Relaxed crystal structures

Ba4As3 (I-43d), relaxed in HSEsol:
{"group": "I-43d", "cell": {"a": 9.832}, "sites": [["Ba", "16c", 0.0712, 0.0712, 0.0712], ["As", "12a", 0.375, 0, 0.25]]}

Ba3LaAs3 (R3c), relaxed in HSEsol:
{"group": "R3c", "cell": {"a": 13.835, "c": 8.231}, "sites": [["La", "6a", 0, 0, 0.155], ["Ba", "18b", 0.8812, 0.2566, 0.6538], ["As", "18b", 0.8449, 0.0381, 0.448]]}

Ba3CaAs3 (R3c), no spin, relaxed in HSEsol:
{"group": "R3c", "cell": {"a": 13.879, "c": 8.003}, "sites": [["Ca", "6a", 0, 0, 0.155], ["Ba", "18b", 0.8777, 0.2617, 0.6456], ["As", "18b", 0.8437, 0.0414, 0.441]]}

Li4Ba3As4 (Immm), relaxed in HSEsol:
{"group": "Immm", "cell": {"a": 15.508, "b": 7.107, "c": 4.677}, "sites": [["Ba", "2d", 0.5, 0, 0.5], ["Ba", "4e", 0.1317, 0, 0], ["Li", "8n", 0.3231, 0.195, 0], ["As", "4f", 0.2127, 0.5, 0], ["As", "4h", 0, 0.1728, 0.5]]}

Li2BaAs2 (I4/mmm), relaxed in HSEsol:
{"group": "I4/mmm", "cell": {"a": 4.494, "c": 10.548}, "sites": [["Ba", "2a", 0, 0, 0], ["Li", "4d", 0, 0.5, 0.25], ["As", "4e", 0, 0, 0.3819]]}

BaCu2As2 (I4/mmm), relaxed in HSEsol:
{"group": "I4/mmm", "cell": {"a": 4.384, "c": 10.09}, "sites": [["Ba", "2a", 0, 0, 0], ["Cu", "4d", 0, 0.5, 0.25], ["As", "4e", 0, 0, 0.3722]]}

Li2BaAs2 (P4/mmm), relaxed in HSEsol:
{"group": "P4/mmm", "cell": {"a": 4.419, "c": 5.73}, "sites": [["Ba", "1a", 0, 0, 0], ["Li", "2e", 0, 0.5, 0.5], ["As", "2h", 0.5, 0.5, 0.22]]}

Li2BaAs2 (Immm), relaxed in HSEsol:
{"group": "Immm", "cell": {"a": 6.67, "b": 4.718, "c": 6.922}, "sites": [["Ba", "2a", 0, 0, 0], ["Li", "4j", 0.5, 0, 0.1764], ["As", "4f", 0.3141, 0.5, 0]]}
